Relaxed structures from a DFT study of the etch step *Hf + *OH + HBr(g) → *Hf-Br + H2O(g) (HBr turning OH into H2O; once the site has reacted with 1 HBr) on bare monoclinic HfO2(001)

They can include metastable forms and reference structures, such as a clean host or a free molecule. Learned potentials proposed many of the starting structures, and made any amorphous part.

A slab (BrHHf32O64), relaxed in r2SCAN+rVV10 with the first 24 atoms held:
98
Lattice="10.179 0 0 0 10.3684 0 0 0 27.5" pbc="T T F"
O 4.043 3.686 6
O 9.132 3.686 6
O 4.043 8.87 6
O 9.132 8.87 6
O 1.29 1.035 6.263
O 6.38 1.035 6.263
O 1.29 6.219 6.263
O 6.38 6.219 6.263
Hf 2.806 4.949 6.895
Hf 7.896 4.949 6.895
Hf 2.806 10.133 6.895
Hf 7.896 10.133 6.895
Hf 0.106 2.399 7.099
Hf 5.196 2.399 7.099
Hf 0.106 7.583 7.099
Hf 5.196 7.583 7.099
O 1.55 3.67 7.667
O 6.64 3.67 7.667
O 1.55 8.854 7.667
O 6.64 8.854 7.667
O 3.633 1.3 7.998
O 8.723 1.3 7.998
O 3.633 6.484 7.998
O 8.723 6.484 7.998
O 3.931 3.97 8.566
O 9.017 3.963 8.601
O 3.926 9.142 8.586
O 9.014 9.159 8.597
O 0.874 1.592 8.988
O 5.965 1.595 8.974
O 0.874 6.774 9
O 5.965 6.786 8.985
Hf 2.479 2.801 9.452
Hf 7.555 2.804 9.474
Hf 2.463 7.999 9.473
Hf 7.558 7.992 9.47
Hf 4.764 0.219 9.81
Hf 9.821 0.25 9.824
Hf 4.74 5.42 9.808
Hf 9.843 5.404 9.836
O 1.208 4.123 10.326
O 6.341 4.199 10.272
O 6.325 9.335 10.307
O 1.212 9.362 10.299
O 3.21 1.302 10.706
O 8.269 1.296 10.707
O 3.179 6.492 10.73
O 8.288 6.492 10.736
O 3.608 3.855 11.113
O 8.701 3.857 11.226
O 3.563 9.024 11.187
O 8.676 9.028 11.21
O 5.592 1.01 11.599
O 0.467 1.042 11.689
O 0.445 6.164 11.69
O 5.534 6.191 11.658
Hf 2.068 4.917 12.111
Hf 7.142 4.963 12.098
Hf 2.029 10.109 12.096
Hf 7.16 10.167 12.116
Hf 4.377 2.403 12.392
Hf 9.491 2.46 12.541
Hf 4.276 7.532 12.49
Hf 9.394 7.549 12.475
O 6.001 3.53 12.864
O 0.773 8.772 12.946
O 5.774 8.914 12.968
O 0.865 3.662 13.119
O 2.858 1.257 13.296
O 8.018 1.285 13.328
O 2.784 6.368 13.365
O 7.815 6.509 13.352
O 3.339 3.824 13.713
O 8.238 3.992 13.944
O 3.099 9.058 13.86
O 8.178 9.141 13.895
O 5.256 1.533 14.216
O 5.119 6.773 14.297
O 0.171 1.651 14.429
O 0.03 6.703 14.388
Hf 1.96 2.535 14.741
Hf 6.7 2.811 14.808
Hf 6.558 8.069 14.786
Hf 4.118 0.102 14.939
Hf 1.523 8.002 14.859
Hf 9.051 0.281 15.036
Hf 3.849 5.376 15.074
Hf 8.73 5.649 15.107
O 5.536 4.224 15.563
O 0.333 9.361 15.679
O 5.498 9.361 15.794
O 2.84 1.188 15.912
O 7.744 1.444 15.92
O 2.737 6.854 15.93
O 2.38 4.109 16.028
O 7.616 6.918 16.003
H 1.803 4.433 16.731
Br 9.524 4.168 17.053

A slab (Br2H2Hf32O64), relaxed in r2SCAN+rVV10 with the first 24 atoms held:
100
Lattice="10.179 0 0 0 10.3684 0 0 0 27.5" pbc="T T F"
O 4.043 3.686 6
O 9.132 3.686 6
O 4.043 8.87 6
O 9.132 8.87 6
O 1.29 1.035 6.263
O 6.38 1.035 6.263
O 1.29 6.219 6.263
O 6.38 6.219 6.263
Hf 2.806 4.949 6.895
Hf 7.896 4.949 6.895
Hf 2.806 10.133 6.895
Hf 7.896 10.133 6.895
Hf 0.106 2.399 7.099
Hf 5.196 2.399 7.099
Hf 0.106 7.583 7.099
Hf 5.196 7.583 7.099
O 1.55 3.67 7.667
O 6.64 3.67 7.667
O 1.55 8.854 7.667
O 6.64 8.854 7.667
O 3.633 1.3 7.998
O 8.723 1.3 7.998
O 3.633 6.484 7.998
O 8.723 6.484 7.998
O 3.929 3.97 8.569
O 9.02 3.963 8.598
O 3.925 9.142 8.586
O 9.014 9.159 8.596
O 0.872 1.595 8.988
O 5.965 1.596 8.974
O 0.874 6.774 9
O 5.963 6.788 8.987
Hf 2.477 2.803 9.456
Hf 7.558 2.803 9.47
Hf 2.462 8 9.474
Hf 7.557 7.993 9.469
Hf 4.763 0.22 9.808
Hf 9.819 0.252 9.823
Hf 4.739 5.421 9.809
Hf 9.848 5.402 9.837
O 1.213 4.127 10.33
O 6.345 4.205 10.262
O 6.32 9.332 10.308
O 1.211 9.364 10.296
O 3.208 1.302 10.706
O 8.266 1.294 10.705
O 3.177 6.49 10.734
O 8.288 6.492 10.737
O 3.612 3.856 11.122
O 8.707 3.857 11.216
O 3.559 9.019 11.188
O 8.669 9.028 11.207
O 5.586 1.005 11.597
O 0.47 1.047 11.685
O 0.446 6.164 11.693
O 5.528 6.183 11.664
Hf 2.08 4.927 12.122
Hf 7.141 4.958 12.087
Hf 2.03 10.112 12.092
Hf 7.152 10.163 12.115
Hf 4.38 2.405 12.396
Hf 9.5 2.467 12.539
Hf 4.267 7.524 12.497
Hf 9.384 7.546 12.47
O 6.026 3.504 12.841
O 0.753 8.785 12.937
O 5.768 8.907 12.976
O 0.884 3.66 13.118
O 2.861 1.259 13.296
O 8.026 1.282 13.322
O 2.782 6.371 13.38
O 7.802 6.5 13.352
O 3.368 3.83 13.744
O 8.268 3.976 13.925
O 3.088 9.061 13.855
O 8.171 9.132 13.894
O 5.271 1.507 14.203
O 5.11 6.768 14.309
O 0.18 1.657 14.429
O 0.011 6.706 14.378
Hf 1.972 2.541 14.738
Hf 6.735 2.771 14.777
Hf 1.502 8.012 14.844
Hf 6.55 8.066 14.792
Hf 4.117 0.098 14.935
Hf 9.064 0.272 15.023
Hf 3.87 5.385 15.146
Hf 8.722 5.64 15.09
O 5.592 4.178 15.529
O 0.324 9.364 15.693
O 5.486 9.352 15.803
O 2.854 1.195 15.914
O 7.762 1.417 15.924
O 2.665 6.869 15.928
O 2.354 4.115 16.036
O 7.61 6.901 16.005
H 1.775 4.433 16.739
Br 9.469 4.184 17.083
H 6.04 5.454 17.842
Br 4.806 6.172 17.826

A slab (Br2H2Hf32O64), relaxed in r2SCAN+rVV10 with the first 24 atoms held:
100
Lattice="10.179 0 0 0 10.3684 0 0 0 27.5" pbc="T T F"
O 4.043 3.686 6
O 9.132 3.686 6
O 4.043 8.87 6
O 9.132 8.87 6
O 1.29 1.035 6.263
O 6.38 1.035 6.263
O 1.29 6.219 6.263
O 6.38 6.219 6.263
Hf 2.806 4.949 6.895
Hf 7.896 4.949 6.895
Hf 2.806 10.133 6.895
Hf 7.896 10.133 6.895
Hf 0.106 2.399 7.099
Hf 5.196 2.399 7.099
Hf 0.106 7.583 7.099
Hf 5.196 7.583 7.099
O 1.55 3.67 7.667
O 6.64 3.67 7.667
O 1.55 8.854 7.667
O 6.64 8.854 7.667
O 3.633 1.3 7.998
O 8.723 1.3 7.998
O 3.633 6.484 7.998
O 8.723 6.484 7.998
O 3.931 3.969 8.565
O 9.017 3.963 8.598
O 3.926 9.143 8.587
O 9.014 9.159 8.597
O 0.875 1.592 8.987
O 5.965 1.595 8.976
O 0.874 6.774 9
O 5.964 6.787 8.985
Hf 2.479 2.802 9.453
Hf 7.555 2.806 9.472
Hf 2.462 7.999 9.473
Hf 7.557 7.993 9.471
Hf 4.763 0.219 9.811
Hf 9.821 0.25 9.824
Hf 4.741 5.421 9.807
Hf 9.842 5.404 9.834
O 1.207 4.124 10.326
O 6.34 4.2 10.271
O 6.323 9.335 10.309
O 1.212 9.363 10.299
O 3.209 1.303 10.71
O 8.271 1.299 10.709
O 3.177 6.49 10.73
O 8.287 6.492 10.735
O 3.609 3.854 11.11
O 8.701 3.859 11.217
O 3.562 9.024 11.187
O 8.676 9.029 11.21
O 5.589 1.01 11.603
O 0.468 1.043 11.687
O 0.443 6.163 11.689
O 5.533 6.192 11.657
Hf 2.07 4.924 12.106
Hf 7.143 4.964 12.098
Hf 2.028 10.109 12.097
Hf 7.16 10.165 12.117
Hf 4.379 2.405 12.391
Hf 9.481 2.457 12.536
Hf 4.278 7.533 12.492
Hf 9.393 7.549 12.477
O 5.997 3.53 12.86
O 0.775 8.771 12.944
O 5.77 8.922 12.976
O 0.863 3.661 13.12
O 2.856 1.261 13.306
O 8.011 1.286 13.326
O 2.782 6.377 13.364
O 7.811 6.513 13.35
O 3.323 3.842 13.702
O 8.236 3.993 13.917
O 3.102 9.063 13.859
O 8.181 9.139 13.892
O 5.248 1.542 14.224
O 5.124 6.77 14.294
O 0.169 1.644 14.417
O 0.03 6.702 14.382
Hf 1.95 2.552 14.71
Hf 6.71 2.811 14.808
Hf 6.567 8.059 14.785
Hf 4.131 0.092 14.937
Hf 1.527 7.994 14.859
Hf 9.056 0.275 15.037
Hf 3.854 5.375 15.08
Hf 8.734 5.64 15.107
O 5.553 4.233 15.552
O 0.341 9.359 15.676
O 5.499 9.356 15.792
O 2.832 1.172 15.926
O 7.737 1.428 15.912
O 2.751 6.855 15.924
O 2.45 4.047 16.046
O 7.627 6.917 16.002
H 2.144 4.085 16.964
Br 9.518 4.106 16.982
H 2.648 1.604 17.518
Br 2.365 2.212 18.831

A slab (Br2H2Hf32O64), relaxed in r2SCAN+rVV10 with the first 24 atoms held:
100
Lattice="10.179 0 0 0 10.3684 0 0 0 27.5" pbc="T T F"
O 4.043 3.686 6
O 9.132 3.686 6
O 4.043 8.87 6
O 9.132 8.87 6
O 1.29 1.035 6.263
O 6.38 1.035 6.263
O 1.29 6.219 6.263
O 6.38 6.219 6.263
Hf 2.806 4.949 6.895
Hf 7.896 4.949 6.895
Hf 2.806 10.133 6.895
Hf 7.896 10.133 6.895
Hf 0.106 2.399 7.099
Hf 5.196 2.399 7.099
Hf 0.106 7.583 7.099
Hf 5.196 7.583 7.099
O 1.55 3.67 7.667
O 6.64 3.67 7.667
O 1.55 8.854 7.667
O 6.64 8.854 7.667
O 3.633 1.3 7.998
O 8.723 1.3 7.998
O 3.633 6.484 7.998
O 8.723 6.484 7.998
O 3.929 3.968 8.573
O 9.026 3.965 8.562
O 9.015 9.148 8.591
O 3.924 9.154 8.594
O 0.876 1.588 8.976
O 5.958 1.592 8.983
O 0.878 6.774 8.994
O 5.966 6.78 8.993
Hf 7.576 2.788 9.45
Hf 2.481 2.792 9.457
Hf 2.464 7.996 9.472
Hf 7.557 7.995 9.477
Hf 4.747 0.234 9.826
Hf 9.84 0.231 9.817
Hf 4.747 5.411 9.818
Hf 9.839 5.4 9.816
O 1.223 4.139 10.311
O 6.319 4.155 10.286
O 1.222 9.34 10.314
O 6.305 9.341 10.311
O 3.191 1.289 10.713
O 8.264 1.258 10.684
O 3.181 6.49 10.739
O 8.267 6.466 10.745
O 3.618 3.849 11.129
O 8.714 3.823 11.101
O 3.565 9.024 11.197
O 8.652 8.991 11.195
O 0.494 1.03 11.63
O 5.578 1.038 11.658
O 0.428 6.16 11.683
O 5.525 6.182 11.675
Hf 2.078 4.943 12.088
Hf 7.175 4.931 12.062
Hf 2.037 10.14 12.107
Hf 7.166 10.154 12.089
Hf 4.419 2.471 12.461
Hf 9.539 2.485 12.475
Hf 9.345 7.497 12.516
Hf 4.288 7.554 12.481
O 0.944 3.611 13.045
O 5.997 3.615 12.975
O 0.673 8.848 12.952
O 5.757 8.917 12.975
O 2.9 1.323 13.319
O 8.038 1.291 13.289
O 2.713 6.47 13.374
O 7.715 6.455 13.391
O 8.438 3.91 13.675
O 3.294 3.976 13.735
O 8.149 9.128 13.85
O 3.045 9.101 13.86
O 0.263 1.572 14.312
O 5.243 1.679 14.381
O 10.086 6.725 14.354
O 5.088 6.768 14.364
Hf 7.009 2.666 14.715
Hf 1.971 2.612 14.778
Hf 1.371 8.019 14.795
Hf 6.549 8.102 14.814
Hf 4.072 0.163 14.937
Hf 9.173 0.203 14.949
Hf 3.638 5.605 15.083
Hf 8.482 5.517 15.152
O 6.948 4.335 15.744
O 0.317 9.335 15.767
O 5.427 9.376 15.791
O 2.733 1.15 15.918
O 7.919 1.322 15.909
O 2.481 6.852 15.981
O 7.709 7.079 16.023
O 3.132 3.865 16.153
Br 0.123 4.052 16.493
H 3.018 3.786 17.104
Br 5.146 5.948 17.624
H 4.018 6.684 18.101

A slab (BrHHf32O64), relaxed in r2SCAN+rVV10 with the first 24 atoms held:
98
Lattice="10.179 0 0 0 10.3684 0 0 0 27.5" pbc="T T F"
O 4.043 3.686 6
O 9.132 3.686 6
O 4.043 8.87 6
O 9.132 8.87 6
O 1.29 1.035 6.263
O 6.38 1.035 6.263
O 1.29 6.219 6.263
O 6.38 6.219 6.263
Hf 2.806 4.949 6.895
Hf 7.896 4.949 6.895
Hf 2.806 10.133 6.895
Hf 7.896 10.133 6.895
Hf 0.106 2.399 7.099
Hf 5.196 2.399 7.099
Hf 0.106 7.583 7.099
Hf 5.196 7.583 7.099
O 1.55 3.67 7.667
O 6.64 3.67 7.667
O 1.55 8.854 7.667
O 6.64 8.854 7.667
O 3.633 1.3 7.998
O 8.723 1.3 7.998
O 3.633 6.484 7.998
O 8.723 6.484 7.998
O 3.93 3.969 8.571
O 9.025 3.966 8.561
O 9.016 9.148 8.592
O 3.923 9.154 8.596
O 0.878 1.586 8.977
O 5.957 1.594 8.985
O 0.876 6.774 8.995
O 5.965 6.782 8.996
Hf 2.484 2.791 9.453
Hf 7.575 2.79 9.451
Hf 2.462 7.996 9.472
Hf 7.558 7.995 9.479
Hf 4.75 0.233 9.827
Hf 9.841 0.231 9.819
Hf 4.747 5.411 9.818
Hf 9.832 5.404 9.815
O 1.22 4.14 10.302
O 6.322 4.16 10.284
O 1.223 9.34 10.317
O 6.308 9.341 10.31
O 3.194 1.291 10.717
O 8.264 1.258 10.684
O 3.182 6.492 10.735
O 8.262 6.465 10.748
O 3.616 3.846 11.122
O 8.714 3.824 11.1
O 3.565 9.026 11.201
O 8.656 8.99 11.199
O 0.492 1.029 11.634
O 5.578 1.029 11.66
O 0.424 6.162 11.682
O 5.517 6.177 11.686
Hf 2.07 4.937 12.07
Hf 7.176 4.93 12.067
Hf 2.034 10.14 12.114
Hf 7.172 10.154 12.09
Hf 4.41 2.46 12.456
Hf 9.536 2.488 12.478
Hf 9.347 7.497 12.527
Hf 4.293 7.564 12.478
O 0.937 3.618 13.042
O 5.99 3.609 12.963
O 0.678 8.846 12.961
O 5.771 8.9 12.966
O 2.89 1.321 13.327
O 8.039 1.292 13.289
O 2.708 6.468 13.356
O 7.712 6.457 13.398
O 8.433 3.912 13.673
O 3.284 3.966 13.722
O 3.05 9.102 13.868
O 8.156 9.135 13.856
O 0.266 1.583 14.316
O 5.232 1.679 14.374
O 10.08 6.734 14.369
O 5.088 6.773 14.399
Hf 6.999 2.669 14.711
Hf 1.969 2.629 14.791
Hf 1.369 8.025 14.812
Hf 6.554 8.118 14.823
Hf 4.06 0.175 14.951
Hf 9.175 0.215 14.955
Hf 3.617 5.613 15.024
Hf 8.458 5.52 15.167
O 6.926 4.34 15.721
O 0.324 9.349 15.774
O 5.437 9.402 15.783
O 2.73 1.183 15.931
O 7.92 1.335 15.908
O 2.516 6.862 15.971
O 7.682 7.081 16.038
O 3.186 3.917 16.169
Br 0.143 4.065 16.479
H 3 3.885 17.112

A slab (Br2Hf32O63), relaxed in r2SCAN+rVV10 with the first 24 atoms held:
97
Lattice="10.179 0 0 0 10.3684 0 0 0 27.5" pbc="T T F"
O 4.043 3.686 6
O 9.132 3.686 6
O 4.043 8.87 6
O 9.132 8.87 6
O 1.29 1.035 6.263
O 6.38 1.035 6.263
O 1.29 6.219 6.263
O 6.38 6.219 6.263
Hf 2.806 4.949 6.895
Hf 7.896 4.949 6.895
Hf 2.806 10.133 6.895
Hf 7.896 10.133 6.895
Hf 0.106 2.399 7.099
Hf 5.196 2.399 7.099
Hf 0.106 7.583 7.099
Hf 5.196 7.583 7.099
O 1.55 3.67 7.667
O 6.64 3.67 7.667
O 1.55 8.854 7.667
O 6.64 8.854 7.667
O 3.633 1.3 7.998
O 8.723 1.3 7.998
O 3.633 6.484 7.998
O 8.723 6.484 7.998
O 3.927 3.969 8.583
O 9.015 3.965 8.599
O 3.931 9.144 8.578
O 9.013 9.156 8.594
O 0.872 1.595 8.988
O 5.968 1.59 8.968
O 0.876 6.771 8.999
O 5.969 6.776 8.982
Hf 2.475 2.8 9.464
Hf 7.554 2.801 9.47
Hf 2.47 7.993 9.463
Hf 7.556 7.991 9.471
Hf 4.756 0.226 9.806
Hf 9.824 0.245 9.82
Hf 4.745 5.42 9.819
Hf 9.845 5.404 9.835
O 1.211 4.128 10.33
O 6.323 4.171 10.296
O 6.317 9.335 10.309
O 1.213 9.353 10.289
O 3.204 1.296 10.696
O 8.268 1.29 10.701
O 3.188 6.495 10.729
O 8.291 6.491 10.74
O 8.695 3.849 11.21
O 3.603 3.858 11.163
O 3.57 9.023 11.163
O 8.675 9.021 11.199
O 5.593 1.037 11.601
O 5.557 6.211 11.647
O 0.462 1.028 11.686
O 0.442 6.156 11.698
Hf 2.048 4.906 12.135
Hf 7.147 4.952 12.104
Hf 2.036 10.103 12.076
Hf 7.158 10.17 12.103
Hf 4.409 2.422 12.433
Hf 9.471 2.448 12.53
Hf 4.274 7.536 12.47
Hf 9.392 7.551 12.477
O 5.982 3.582 12.936
O 0.77 8.769 12.939
O 5.747 8.954 12.988
O 0.863 3.62 13.106
O 2.879 1.246 13.268
O 8.014 1.268 13.314
O 2.806 6.366 13.353
O 7.831 6.484 13.37
O 3.282 3.827 13.819
O 3.104 9.055 13.815
O 8.185 9.104 13.847
O 8.253 3.979 13.904
O 5.271 1.571 14.255
O 5.154 6.746 14.267
O 0.149 1.629 14.427
O 0.072 6.666 14.411
Hf 1.948 2.439 14.719
Hf 1.535 8.014 14.849
Hf 6.569 8.065 14.775
Hf 4.171 0.068 14.902
Hf 6.734 2.846 14.898
Hf 9.038 0.231 15.013
Hf 3.881 5.421 15.077
Hf 8.731 5.642 15.108
O 5.468 4.227 15.589
O 0.324 9.34 15.678
O 5.495 9.317 15.805
O 2.848 1.1 15.872
O 7.672 1.286 15.89
O 2.819 6.945 15.903
O 7.686 6.986 15.981
Br 1.909 4.155 16.689
Br 8.499 3.994 17.083

A slab (Br2Hf32O63), relaxed in r2SCAN+rVV10 with the first 24 atoms held:
97
Lattice="10.179 0 0 0 10.3684 0 0 0 27.5" pbc="T T F"
O 4.043 3.686 6
O 9.132 3.686 6
O 4.043 8.87 6
O 9.132 8.87 6
O 1.29 1.035 6.263
O 6.38 1.035 6.263
O 1.29 6.219 6.263
O 6.38 6.219 6.263
Hf 2.806 4.949 6.895
Hf 7.896 4.949 6.895
Hf 2.806 10.133 6.895
Hf 7.896 10.133 6.895
Hf 0.106 2.399 7.099
Hf 5.196 2.399 7.099
Hf 0.106 7.583 7.099
Hf 5.196 7.583 7.099
O 1.55 3.67 7.667
O 6.64 3.67 7.667
O 1.55 8.854 7.667
O 6.64 8.854 7.667
O 3.633 1.3 7.998
O 8.723 1.3 7.998
O 3.633 6.484 7.998
O 8.723 6.484 7.998
O 3.926 3.966 8.598
O 9.022 3.969 8.559
O 9.013 9.144 8.59
O 3.929 9.154 8.588
O 0.874 1.593 8.974
O 5.965 1.589 8.976
O 0.877 6.779 8.991
O 5.966 6.772 8.998
Hf 7.571 2.795 9.447
Hf 2.472 2.795 9.472
Hf 2.473 7.988 9.463
Hf 7.552 7.998 9.48
Hf 4.74 0.242 9.815
Hf 9.846 0.225 9.811
Hf 4.75 5.409 9.837
Hf 9.836 5.408 9.811
O 6.299 4.127 10.323
O 1.237 4.168 10.294
O 1.229 9.336 10.299
O 6.304 9.353 10.309
O 3.183 1.278 10.696
O 8.286 1.285 10.696
O 3.188 6.488 10.736
O 8.264 6.476 10.749
O 8.706 3.838 11.085
O 3.612 3.854 11.207
O 3.576 9.017 11.186
O 8.651 9.006 11.194
O 0.502 1.019 11.609
O 5.582 1.065 11.652
O 0.425 6.162 11.677
O 5.536 6.187 11.685
Hf 2.053 4.946 12.11
Hf 7.18 4.933 12.083
Hf 2.054 10.143 12.085
Hf 7.148 10.145 12.095
Hf 9.491 2.45 12.42
Hf 4.46 2.48 12.513
Hf 9.358 7.513 12.515
Hf 4.282 7.55 12.478
O 0.688 8.867 12.938
O 0.937 3.547 12.963
O 5.771 8.893 12.973
O 5.972 3.686 13.077
O 2.92 1.314 13.301
O 8.011 1.279 13.292
O 7.748 6.439 13.405
O 2.716 6.478 13.354
O 8.46 3.892 13.652
O 8.158 9.1 13.841
O 3.219 3.961 13.914
O 3.074 9.122 13.851
O 0.235 1.528 14.251
O 10.139 6.748 14.333
O 5.282 1.651 14.375
O 5.09 6.747 14.392
Hf 1.892 2.534 14.712
Hf 7.057 2.668 14.767
Hf 1.415 8.047 14.786
Hf 6.566 8.073 14.824
Hf 9.168 0.157 14.943
Hf 4.099 0.171 14.96
Hf 3.648 5.639 15.129
Hf 8.578 5.517 15.151
O 0.353 9.355 15.762
O 5.461 9.375 15.778
O 2.759 1.221 15.906
O 7.951 1.287 15.917
O 7.267 4.243 15.88
O 2.545 6.949 15.985
O 7.745 7.061 16.007
Br 0.55 4.221 16.369
Br 4.253 4.052 17.019
